Relaxed point defects in P3As (Pm)

Each is one defect in a periodic cell, named by the atoms that it adds and removes. Nearby atoms may have rearranged, and its site needn't be the most stable one. Unless it was free, the lattice is the bulk crystal's, which may come from another functional.

One As vacancy (As11P36, charge +1), relaxed in r2SCAN+rVV10:
47
Lattice="5.8272 -6.7537 -5.4628 5.8272 6.7537 -5.4628 2.051 0 10.9582" pbc="T T T"
P 11.34 -0.017 -9.93
P 7.742 -1.791 -6.507
P 10.689 -0.01 -6.416
P 7.786 1.623 -6.449
P 5.575 -0.07 -4.409
P 5.581 3.336 -4.42
P 5.529 -3.463 -4.34
As 8.448 -1.921 -4.255
P 10.029 -0.132 -4.286
As 8.413 1.631 -4.16
P 1.821 1.572 -1.287
P 10.996 -1.734 -1.056
P 4.886 0.218 -1.142
P 6.493 1.714 -1.11
P 5.002 3.359 -1.07
P 6.26 -5.007 -0.99
P 9.514 -3.391 -1.007
P 1.859 -1.665 -0.957
P 9.533 -0.037 -1.019
P 10.976 1.663 -1.031
P 9.521 3.377 -1.009
P 6.388 5.106 -1.001
P 4.767 -3.298 -0.912
P 6.192 -1.58 -0.909
P 3.282 1.027 0.381
P 4.217 3.014 1.008
P 8.748 -3.381 1.091
P 8.815 -0.034 1.092
P 8.809 3.372 1.106
As 7.152 -5.059 1.214
P 4.101 -3.293 1.213
As 11.847 -1.74 1.2
As 11.77 1.644 1.229
As 7.219 1.667 1.162
As 7.207 5.072 1.215
As 7.167 -1.658 1.257
As 2.47 -1.456 1.324
P 3.727 -0.012 4.434
P 8.35 -0.046 4.445
P 5.169 1.684 4.428
P 8.377 3.328 4.446
P 8.319 -3.461 4.514
P 5.183 -1.715 4.468
P 2.956 0.018 6.528
As 6.003 -1.726 6.703
As 6.034 1.646 6.669
P 2.382 -0.05 9.821

One As vacancy (As11P36, charge -1), loosely relaxed in r2SCAN+rVV10:
47
Lattice="5.8272 -6.7537 -5.4628 5.8272 6.7537 -5.4628 2.051 0 10.9582" pbc="T T T"
P 11.361 0.001 -9.803
P 7.601 -1.635 -6.538
P 10.812 0.017 -6.529
P 7.593 1.689 -6.54
P 5.529 -3.381 -4.358
P 5.426 0.007 -4.381
P 10.082 -0.024 -4.437
P 5.437 3.354 -4.388
As 8.456 -1.679 -4.33
As 8.478 1.684 -4.303
P 6.357 1.682 -1.157
P 4.908 3.407 -1.153
P 4.977 -3.377 -1.063
P 1.769 -1.723 -1.07
P 6.425 -1.685 -1.054
P 4.918 -0.028 -1.139
P 6.459 -5.062 -1.049
P 9.479 -3.34 -0.996
P 10.975 -1.674 -1.012
P 9.519 0.029 -1.002
P 11 1.694 -0.987
P 9.507 3.363 -0.993
P 6.422 5.045 -1.041
P 2.328 1.689 -0.517
P 3.81 0.265 0.779
P 3.815 3.093 0.772
P 4.248 -3.368 1.033
P 8.785 -3.36 1.122
As 2.618 -1.702 1.142
P 8.726 0.029 1.091
As 7.065 1.677 1.11
P 8.713 3.327 1.1
As 7.193 -5.059 1.227
As 7.159 -1.678 1.208
As 11.769 -1.653 1.236
As 7.133 5.047 1.219
As 11.801 1.692 1.263
P 5.123 -1.698 4.441
P 5.09 1.688 4.432
P 3.645 -0.013 4.46
P 8.158 0.031 4.461
P 8.163 3.368 4.458
P 8.469 -3.508 4.565
P 2.942 -0.034 6.582
As 5.927 -1.721 6.684
As 5.856 1.695 6.689
P 2.617 0.151 10.038

One P vacancy (As12P35, charge +1), loosely relaxed in r2SCAN+rVV10:
47
Lattice="5.8272 -6.7537 -5.4628 5.8272 6.7537 -5.4628 2.051 0 10.9582" pbc="T T T"
P 11.225 -0.01 -9.867
P 7.662 -1.714 -6.503
P 7.692 1.719 -6.478
P 10.661 -0.005 -6.439
P 5.492 -3.415 -4.337
As 8.49 -1.831 -4.29
P 10.021 -0.017 -4.299
As 8.496 1.823 -4.267
P 5.497 3.395 -4.32
P 5.423 -0.015 -4.142
P 5.32 0.012 -1.672
P 6.6 -1.78 -1.242
P 6.583 1.755 -1.21
P 6.313 -5.092 -1.08
P 4.941 -3.292 -1.086
P 1.73 1.627 -1.066
P 4.944 3.304 -1.109
P 6.321 5.08 -1.073
P 9.493 -3.415 -0.974
P 10.958 -1.737 -1.031
P 1.761 -1.605 -1.014
P 9.536 0.007 -1
P 10.972 1.72 -1.035
P 9.524 3.439 -0.973
P 4.235 3.123 1.013
P 8.69 -3.387 1.113
P 4.259 -3.143 1.056
As 7.135 -1.625 1.086
P 8.794 -0.012 1.097
As 2.548 1.402 1.126
As 7.148 1.627 1.107
P 8.708 3.369 1.117
As 7.08 -5.058 1.165
As 11.709 -1.707 1.232
As 2.579 -1.347 1.182
As 11.713 1.698 1.225
As 7.087 5.046 1.181
P 8.209 -3.369 4.49
P 5.178 -1.652 4.515
P 3.69 0.002 4.524
P 5.153 1.669 4.51
P 8.24 3.397 4.519
P 8.35 0.021 4.63
P 2.855 -0.012 6.612
As 5.907 -1.742 6.778
As 5.896 1.74 6.792
P 2.268 0 9.879

One P vacancy (As12P35, charge -1), relaxed in r2SCAN+rVV10:
47
Lattice="5.8272 -6.7537 -5.4628 5.8272 6.7537 -5.4628 2.051 0 10.9582" pbc="T T T"
P 11.321 -0.005 -9.852
P 7.594 -1.648 -6.534
P 10.794 -0.065 -6.516
P 7.661 1.754 -6.478
P 5.473 -3.342 -4.399
P 5.459 0.015 -4.357
P 10.036 -0.015 -4.416
As 8.435 -1.698 -4.293
As 8.532 1.773 -4.28
P 5.492 3.408 -4.276
P 6.51 -5.202 -1.089
P 5.035 -3.504 -1.105
P 6.427 -1.766 -1.141
P 1.855 -1.549 -1.066
P 1.718 1.773 -1.066
P 9.454 -3.378 -0.96
P 10.944 -1.721 -0.998
P 4.832 -0.217 -1.043
P 9.508 0.006 -1.012
P 10.98 1.677 -1.011
P 4.857 3.283 -0.986
P 9.499 3.361 -1.046
P 6.367 4.939 -1.022
P 6.234 1.516 -0.939
As 3.325 -0.979 0.786
P 4.33 -3.355 0.969
P 8.705 -3.412 1.144
As 7.112 -1.703 1.138
P 8.753 -0.057 1.09
P 4.101 3.265 1.088
P 8.762 3.308 1.069
As 7.131 -5.129 1.203
As 2.442 1.666 1.153
As 11.774 1.702 1.245
As 7.158 4.994 1.224
As 11.745 -1.668 1.252
As 7.145 1.623 1.251
P 8.111 -3.28 4.423
P 5.108 -1.679 4.418
P 3.628 -0.004 4.464
P 8.228 0.089 4.492
P 5.09 1.684 4.463
P 8.314 3.494 4.601
P 2.927 -0.056 6.58
As 5.892 -1.669 6.668
As 5.925 1.718 6.715
P 2.363 0.045 9.897

One interstitial As atom (As13P36, charge +1), loosely relaxed in r2SCAN+rVV10:
49
Lattice="5.8272 -6.7537 -5.4628 5.8272 6.7537 -5.4628 2.051 0 10.9582" pbc="T T T"
P 11.289 0.008 -9.597
P 7.648 -1.721 -6.505
P 10.737 -0.005 -6.549
P 7.637 1.646 -6.495
P 10.103 -0.061 -4.391
P 5.471 -3.408 -4.341
As 8.481 -1.729 -4.255
P 5.483 -0.051 -4.336
P 5.508 3.312 -4.341
As 8.48 1.629 -4.248
As 12.426 -0.38 -2.212
P 6.294 4.994 -1.391
P 6.401 -5.095 -1.15
P 9.654 -3.351 -1.125
P 6.408 -1.737 -1.072
P 4.938 -0.055 -1.059
P 1.791 1.635 -1.114
P 6.378 1.653 -1.091
P 4.853 3.31 -1.104
P 4.936 -3.404 -1.02
P 1.877 -1.79 -1.014
P 10.87 1.729 -1.024
P 9.375 0.077 -0.92
P 9.409 3.415 -0.91
P 10.973 -1.529 -0.801
As 7.091 5.091 0.89
P 8.881 -3.361 1.002
P 4.23 3.325 1.045
As 7.294 -5.058 1.054
P 4.295 -3.478 1.121
P 4.269 -0.066 1.066
As 2.652 1.613 1.146
As 2.703 -1.778 1.219
As 7.2 -1.75 1.184
P 8.71 0.021 1.195
As 7.068 1.696 1.201
As 11.719 1.7 1.232
P 8.663 3.389 1.185
As 11.816 -1.723 1.43
P 3.767 0.002 4.325
P 5.149 -1.765 4.429
P 5.271 1.664 4.416
P 8.219 -3.395 4.497
P 8.224 -0.032 4.498
P 8.222 3.35 4.49
P 2.985 -0.058 6.398
As 5.911 -1.71 6.702
As 5.922 1.646 6.704
P 2.489 -0.123 10.226

One interstitial As atom (As13P36, charge +3), loosely relaxed in r2SCAN+rVV10:
49
Lattice="5.8272 -6.7537 -5.4628 5.8272 6.7537 -5.4628 2.051 0 10.9582" pbc="T T T"
P 11.277 0.047 -9.951
P 7.676 -1.672 -6.566
P 7.699 1.717 -6.596
P 10.581 0.045 -6.338
P 5.526 0.028 -4.502
P 5.494 3.403 -4.53
P 5.508 -3.381 -4.437
As 8.356 -1.718 -4.283
As 8.358 1.79 -4.304
P 9.9 0.026 -4.231
P 1.841 -1.659 -1.202
P 5.087 0.047 -1.228
P 1.838 1.731 -1.205
P 4.996 -3.303 -1.138
P 6.541 -1.681 -1.097
P 10.925 1.72 -1.063
P 6.525 1.765 -1.108
P 4.987 3.408 -1.121
P 9.462 3.428 -1.057
P 9.449 -3.32 -0.972
P 10.917 -1.639 -1.046
P 9.45 0.049 -1.012
P 6.305 -5.125 -0.896
P 6.309 5.202 -0.872
P 4.385 0.035 0.868
P 4.295 -3.427 1.014
As 2.798 -1.641 0.975
As 2.767 1.697 0.97
P 4.271 3.468 1.042
P 8.782 0.031 1.109
P 8.816 3.39 1.068
P 8.782 -3.335 1.153
As 11.775 -1.679 1.195
As 7.164 -1.639 1.203
As 7.185 1.735 1.177
As 11.729 1.744 1.19
As 7.207 -5.028 1.322
As 7.229 5.086 1.33
As 1.656 0.001 2.905
P 5.08 1.741 4.328
P 8.267 3.415 4.325
P 8.241 -3.336 4.406
P 5.127 -1.667 4.362
P 8.274 0.038 4.351
P 3.68 0.015 4.589
As 5.985 -1.655 6.61
As 5.966 1.705 6.563
P 2.975 0.029 6.69
P 2.454 0.042 9.852

One interstitial As atom (As13P36, charge -1), relaxed in r2SCAN+rVV10:
49
Lattice="5.8272 -6.7537 -5.4628 5.8272 6.7537 -5.4628 2.051 0 10.9582" pbc="T T T"
P 11.275 -0.021 -9.696
P 7.69 -1.702 -6.493
P 10.665 0.001 -6.533
P 7.702 1.69 -6.475
P 5.489 -3.416 -4.369
P 5.486 -0.02 -4.368
P 5.48 3.374 -4.434
P 10.104 -0.05 -4.337
As 8.489 -1.721 -4.22
As 8.485 1.648 -4.232
P 6.234 5.015 -1.4
P 6.349 -5.125 -1.144
P 10.915 1.643 -1.11
P 6.332 1.672 -1.088
P 4.816 3.325 -1.055
P 4.923 -3.396 -1.001
P 9.408 -3.442 -1.005
P 1.985 -1.744 -0.98
P 6.385 -1.719 -1.049
P 4.901 -0.038 -1.03
P 9.351 0.025 -0.99
P 1.931 1.707 -1.006
P 9.457 3.37 -0.997
P 10.789 -1.678 -0.941
As 7.14 5.075 0.886
As 7.126 -5.133 1.136
P 8.746 -3.454 1.131
P 4.282 -0.036 1.132
P 4.33 3.394 1.133
P 8.719 3.365 1.105
P 4.31 -3.464 1.159
As 7.174 -1.72 1.22
P 8.716 0.023 1.157
As 7.085 1.711 1.205
As 11.737 1.684 1.169
As 2.714 -1.754 1.273
As 11.742 -1.71 1.278
As 2.73 1.708 1.294
As 6.821 6.035 3.299
P 3.723 -0.003 4.34
P 5.141 -1.748 4.414
P 5.157 1.7 4.383
P 8.262 3.445 4.407
P 8.283 -3.395 4.474
P 8.285 0.014 4.475
P 2.956 -0.031 6.445
As 5.943 -1.704 6.684
As 5.936 1.68 6.654
P 2.642 -0.031 10.152

One interstitial As atom (As13P36, charge -3), loosely relaxed in r2SCAN+rVV10:
49
Lattice="5.8272 -6.7537 -5.4628 5.8272 6.7537 -5.4628 2.051 0 10.9582" pbc="T T T"
P 11.528 0.044 -9.716
P 7.668 -1.669 -6.593
P 10.757 -0.008 -6.507
P 7.794 1.653 -6.493
P 5.526 -3.425 -4.408
P 10.123 -0.052 -4.35
P 5.504 0.02 -4.389
As 8.431 -1.674 -4.283
P 5.68 3.322 -4.275
As 8.535 1.654 -4.212
P 9.843 -1.715 -1.768
P 10.899 1.531 -1.06
P 4.93 3.421 -1.054
P 6.423 5.072 -1.125
P 6.407 -5.092 -0.994
P 9.119 -3.65 -0.969
P 4.944 -3.398 -0.996
P 1.958 -1.696 -1.017
P 6.403 -1.696 -0.995
P 4.959 0.039 -0.997
P 9.079 0.252 -1.004
P 2.002 1.735 -1.046
P 6.406 1.732 -1.019
P 9.522 3.365 -1.003
As 11.993 -1.673 1.058
P 4.302 3.462 1.089
P 4.306 -3.407 1.17
P 8.747 -3.412 1.21
P 4.324 0.014 1.168
P 8.722 -0.006 1.165
P 8.826 3.353 1.156
As 7.209 5.055 1.181
As 7.144 -5.129 1.348
As 2.715 -1.68 1.265
As 7.127 -1.707 1.288
As 11.856 1.607 1.261
As 2.762 1.749 1.28
As 7.161 1.745 1.318
As 6.212 5.129 4.07
P 8.315 -3.416 4.399
P 8.287 0.055 4.432
P 5.094 1.805 4.424
P 5.149 -1.701 4.46
P 3.7 0.013 4.489
P 8.376 3.349 4.514
P 2.981 -0.018 6.643
As 6 -1.706 6.695
As 6.007 1.761 6.718
P 2.603 0.077 10

One interstitial As atom (As13P36, charge +2, atomic moments summing to 0.5 μB), loosely relaxed in r2SCAN+rVV10:
49
Lattice="5.8272 -6.7537 -5.4628 5.8272 6.7537 -5.4628 2.051 0 10.9582" pbc="T T T"
P 11.317 -0.053 -9.737
P 7.664 -1.695 -6.501
P 10.765 -0.024 -6.499
P 7.642 1.663 -6.513
P 5.476 -0.039 -4.359
P 10.023 -0.018 -4.397
P 5.486 3.326 -4.368
P 5.502 -3.403 -4.349
As 8.444 -1.738 -4.229
As 8.423 1.684 -4.24
As 12.121 0.017 -2.419
P 6.37 -5.097 -1.191
P 1.842 -1.748 -1.093
P 6.416 -1.739 -1.051
P 4.961 -0.028 -1.057
P 1.838 1.678 -1.11
P 6.428 1.653 -1.065
P 4.944 3.346 -1.056
P 6.386 5.031 -1.132
P 4.924 -3.397 -1.033
P 9.491 -3.449 -1.026
P 9.535 3.365 -1.046
P 10.889 -1.684 -0.903
P 9.344 -0.058 -0.874
P 10.877 1.56 -0.903
As 7.27 -5.089 1.032
P 4.25 -3.443 1.098
P 8.838 -3.376 1.122
P 4.252 -0.047 1.052
P 4.229 3.34 1.056
P 8.829 3.282 1.107
As 7.294 5.033 1.071
As 7.123 -1.773 1.23
As 2.658 -1.727 1.184
P 8.687 -0.047 1.244
As 2.648 1.641 1.174
As 7.121 1.695 1.224
As 11.77 -1.73 1.317
As 11.807 1.66 1.315
P 3.769 -0.032 4.35
P 5.229 -1.75 4.416
P 5.214 1.676 4.406
P 8.252 -3.382 4.495
P 8.231 -0.016 4.485
P 8.216 3.356 4.469
P 3.046 -0.032 6.444
As 5.924 -1.722 6.699
As 5.921 1.655 6.684
P 2.481 -0.032 10.071

One interstitial As atom (As13P36, charge -2, atomic moments summing to 0.4 μB), relaxed in r2SCAN+rVV10:
49
Lattice="5.8272 -6.7537 -5.4628 5.8272 6.7537 -5.4628 2.051 0 10.9582" pbc="T T T"
P 11.524 0.047 -9.735
P 7.665 -1.666 -6.594
P 10.773 -0.015 -6.502
P 7.782 1.658 -6.476
P 5.518 -3.426 -4.405
P 10.127 -0.06 -4.361
P 5.499 0.016 -4.396
As 8.431 -1.676 -4.301
P 5.665 3.334 -4.304
As 8.53 1.643 -4.221
P 9.846 -1.717 -1.762
P 10.915 1.494 -1.073
P 4.943 3.421 -1.06
P 6.437 5.07 -1.118
P 6.414 -5.093 -0.981
P 4.949 -3.399 -0.98
P 1.958 -1.698 -1.015
P 6.409 -1.699 -0.976
P 4.964 0.035 -0.995
P 9.07 0.224 -0.981
P 2.011 1.745 -1.01
P 6.418 1.728 -1.017
P 9.54 3.351 -0.993
P 9.122 -3.633 -0.936
As 11.981 -1.661 1.051
P 8.827 3.349 1.143
P 4.31 3.475 1.072
P 4.29 -3.411 1.164
P 8.735 -3.398 1.231
P 4.316 0.01 1.152
P 8.707 -0.008 1.186
As 11.838 1.602 1.209
As 7.222 5.055 1.17
As 7.151 -5.134 1.335
As 2.707 -1.682 1.256
As 7.108 -1.704 1.307
As 7.148 1.75 1.304
As 2.763 1.753 1.274
As 6.214 5.191 4.069
P 8.315 -3.408 4.424
P 8.284 0.053 4.439
P 5.089 1.805 4.442
P 5.161 -1.709 4.466
P 3.714 0.004 4.491
P 8.359 3.356 4.504
P 2.993 -0.02 6.629
As 5.994 -1.709 6.696
As 5.999 1.763 6.705
P 2.615 0.079 10.005

One interstitial P atom (As12P37, charge +1), loosely relaxed in r2SCAN+rVV10:
49
Lattice="5.8272 -6.7537 -5.4628 5.8272 6.7537 -5.4628 2.051 0 10.9582" pbc="T T T"
P 11.293 0.002 -9.572
P 7.633 -1.728 -6.515
P 10.76 -0.009 -6.539
P 7.639 1.637 -6.491
P 10.116 -0.069 -4.386
P 5.46 -3.402 -4.335
As 8.484 -1.732 -4.28
P 5.476 -0.053 -4.338
As 8.492 1.621 -4.252
P 5.502 3.308 -4.331
P 12.454 -0.462 -2.076
P 6.35 5.01 -1.327
P 1.713 1.612 -1.151
P 6.409 -5.086 -1.148
P 9.694 -3.324 -1.149
P 6.407 -1.73 -1.083
P 4.939 -0.046 -1.061
P 6.396 1.647 -1.094
P 4.892 3.322 -1.128
P 4.937 -3.399 -1.028
P 1.857 -1.799 -1.016
P 10.909 1.732 -1.032
P 9.409 0.089 -0.947
P 9.426 3.409 -0.921
P 11.035 -1.486 -0.798
As 7.08 5.082 0.95
P 8.9 -3.344 0.965
P 4.209 3.305 1.001
As 7.284 -5.024 1.057
P 4.288 -3.47 1.109
P 4.245 -0.056 1.054
As 2.62 1.609 1.094
As 2.69 -1.777 1.207
As 7.218 -1.74 1.163
P 8.731 0.025 1.163
As 7.087 1.691 1.195
As 11.718 1.696 1.24
P 8.678 3.385 1.167
As 11.81 -1.722 1.443
P 5.132 -1.739 4.429
P 3.732 0.012 4.367
P 5.262 1.653 4.419
P 8.183 -3.385 4.497
P 8.218 -0.033 4.497
P 8.216 3.329 4.499
P 2.952 -0.045 6.444
As 5.898 -1.705 6.696
As 5.916 1.646 6.704
P 2.421 -0.163 10.229

One interstitial P atom (As12P37, charge +3), loosely relaxed in r2SCAN+rVV10:
49
Lattice="5.8272 -6.7537 -5.4628 5.8272 6.7537 -5.4628 2.051 0 10.9582" pbc="T T T"
P 11.288 0.019 -9.782
P 7.57 1.675 -6.601
P 7.607 -1.691 -6.545
P 10.773 -0.004 -6.542
P 5.459 -3.38 -4.369
P 5.484 -0.036 -4.373
P 10.035 -0.023 -4.447
As 8.412 -1.68 -4.298
As 8.449 1.69 -4.338
P 5.49 3.372 -4.149
P 1.718 -1.665 -1.152
P 9.633 0.01 -1.165
P 9.608 3.387 -1.17
P 6.411 -5.076 -1.092
P 4.956 -3.371 -1.098
P 6.426 -1.693 -1.103
P 4.964 0.016 -1.111
P 1.768 1.702 -1.072
P 6.433 1.681 -1.118
P 11.104 1.688 -1.079
P 6.432 5.068 -1.128
P 4.988 3.382 -1.036
P 9.352 -3.371 -0.886
P 10.955 -1.845 -0.833
P 8.91 3.376 0.936
P 4.218 -3.389 0.991
P 8.899 -0.1 0.982
P 4.191 -0.013 0.968
P 4.196 3.379 1.039
As 2.61 -1.708 1.099
As 7.362 1.664 1.072
As 7.332 5.083 1.062
As 7.123 -5.135 1.181
P 8.65 -3.391 1.218
As 7.128 -1.623 1.176
As 2.609 1.68 1.174
As 11.713 1.707 1.231
As 11.775 -1.681 1.412
P 6.347 3.339 3.271
P 3.801 0.021 4.298
P 5.268 -1.683 4.38
P 8.184 -3.362 4.465
P 8.16 -0.01 4.451
P 5.131 1.846 4.64
P 8.191 3.369 4.693
P 3.048 0.071 6.449
As 5.897 -1.688 6.679
As 5.967 1.674 6.873
P 2.329 0.04 9.967

One interstitial P atom (As12P37, charge -1), loosely relaxed in r2SCAN+rVV10:
49
Lattice="5.8272 -6.7537 -5.4628 5.8272 6.7537 -5.4628 2.051 0 10.9582" pbc="T T T"
P 11.308 0.042 -9.842
P 7.499 -1.608 -6.594
P 10.755 0.04 -6.521
P 7.562 1.731 -6.548
P 5.474 -3.341 -4.376
As 8.316 -1.61 -4.383
P 5.446 0.034 -4.371
P 10.018 -0.02 -4.419
As 8.422 1.703 -4.296
P 5.487 3.409 -4.31
P 4.994 3.403 -1.247
P 1.75 -1.655 -1.063
P 9.624 -0.002 -1.093
P 1.694 1.713 -1.117
P 6.411 -5.042 -1.046
P 4.944 -3.346 -1.03
P 6.396 -1.658 -1.047
P 4.918 0.038 -1.041
P 6.409 1.689 -1.006
P 11.016 1.739 -1.02
P 9.503 3.417 -0.993
P 6.411 5.107 -1.046
P 9.553 -3.351 -0.941
P 11.096 -1.732 -0.933
P 4.005 3.404 0.755
P 8.898 0.016 0.983
P 4.194 -3.367 1.08
P 4.174 0.04 1.064
As 2.505 1.675 1.143
P 8.778 3.414 1.123
As 7.229 -5.066 1.212
P 8.779 -3.353 1.174
As 2.588 -1.665 1.19
As 7.247 -1.602 1.193
As 7.136 5.113 1.234
As 7.182 1.699 1.266
As 11.749 1.73 1.254
As 11.771 -1.636 1.388
P 5.408 3.444 2.243
P 8.112 -3.328 4.434
P 8.083 0.101 4.429
P 5.157 -1.66 4.461
P 3.766 0.096 4.463
P 8.148 3.429 4.486
P 5.26 1.762 4.556
P 3.064 0.047 6.54
As 5.909 -1.659 6.724
As 5.918 1.741 6.848
P 2.298 0.006 9.896

One interstitial P atom (As12P37, charge -3), loosely relaxed in r2SCAN+rVV10:
49
Lattice="5.8272 -6.7537 -5.4628 5.8272 6.7537 -5.4628 2.051 0 10.9582" pbc="T T T"
P 11.533 0.065 -9.738
P 7.679 -1.67 -6.558
P 10.776 -0.014 -6.516
P 7.783 1.655 -6.498
P 5.514 -3.418 -4.403
P 5.495 0.01 -4.391
P 10.141 -0.043 -4.365
As 8.474 -1.683 -4.269
P 5.688 3.303 -4.285
As 8.535 1.647 -4.22
P 10.036 -1.706 -1.734
P 1.894 -1.697 -1.064
P 10.874 1.579 -1.056
P 1.981 1.734 -1.055
P 6.448 5.066 -1.085
P 6.409 -5.082 -1.005
P 9.15 -3.616 -0.992
P 4.942 -3.39 -1.008
P 6.405 -1.694 -1.005
P 4.955 0.034 -1.008
P 9.112 0.222 -1.023
P 6.412 1.718 -1.019
P 4.951 3.419 -1.048
P 9.491 3.377 -0.987
P 4.276 -3.392 1.148
As 12.009 -1.677 1.077
P 4.284 -0.006 1.148
P 8.74 -0.016 1.147
P 4.319 3.431 1.093
P 8.772 -3.398 1.187
As 2.663 -1.688 1.221
P 8.809 3.353 1.181
As 7.197 5.062 1.237
As 7.154 -5.099 1.334
As 7.142 -1.71 1.279
As 11.849 1.614 1.266
As 2.748 1.747 1.254
As 7.164 1.721 1.317
P 6.249 5.113 4.228
P 8.315 -3.401 4.407
P 8.294 0.046 4.436
P 5.078 1.776 4.426
P 5.123 -1.694 4.457
P 3.671 0.019 4.496
P 8.318 3.336 4.483
As 5.984 -1.706 6.691
P 2.97 -0.007 6.66
As 6.004 1.755 6.724
P 2.542 0.087 9.96

One interstitial P atom (As12P37, charge +2, atomic moments summing to 0.5 μB), loosely relaxed in r2SCAN+rVV10:
49
Lattice="5.8272 -6.7537 -5.4628 5.8272 6.7537 -5.4628 2.051 0 10.9582" pbc="T T T"
P 11.284 -0.008 -9.605
P 7.602 -1.73 -6.515
P 10.778 -0.012 -6.539
P 7.634 1.628 -6.492
P 10.088 -0.061 -4.416
P 5.455 -3.396 -4.312
As 8.473 -1.735 -4.29
P 5.475 -0.045 -4.342
P 5.508 3.3 -4.346
As 8.473 1.628 -4.246
P 12.37 -0.393 -2.149
P 9.66 -3.352 -1.165
P 1.701 1.639 -1.163
P 6.377 5.02 -1.23
P 6.412 -5.077 -1.146
P 6.408 -1.728 -1.071
P 4.949 -0.036 -1.07
P 6.419 1.645 -1.084
P 4.931 3.333 -1.15
P 4.931 -3.394 -1.035
P 1.831 -1.784 -1.048
P 9.471 3.407 -0.955
P 9.417 0.065 -0.928
P 10.929 1.693 -0.948
P 11.004 -1.532 -0.807
P 8.894 -3.345 0.968
P 4.232 -0.047 1.036
P 4.197 3.308 0.951
As 7.198 5.06 1.028
As 7.281 -5.03 1.06
P 4.259 -3.454 1.094
As 2.609 1.619 1.083
As 2.664 -1.754 1.191
As 7.199 -1.754 1.176
P 8.715 0.004 1.179
As 7.102 1.694 1.206
P 8.761 3.333 1.157
As 11.722 1.692 1.315
As 11.807 -1.739 1.428
P 5.169 -1.73 4.438
P 3.743 0.002 4.365
P 5.259 1.655 4.423
P 8.154 -3.383 4.512
P 8.2 -0.03 4.491
P 8.213 3.32 4.485
P 2.992 -0.019 6.453
As 5.897 -1.696 6.711
As 5.917 1.65 6.708
P 2.403 -0.137 10.188
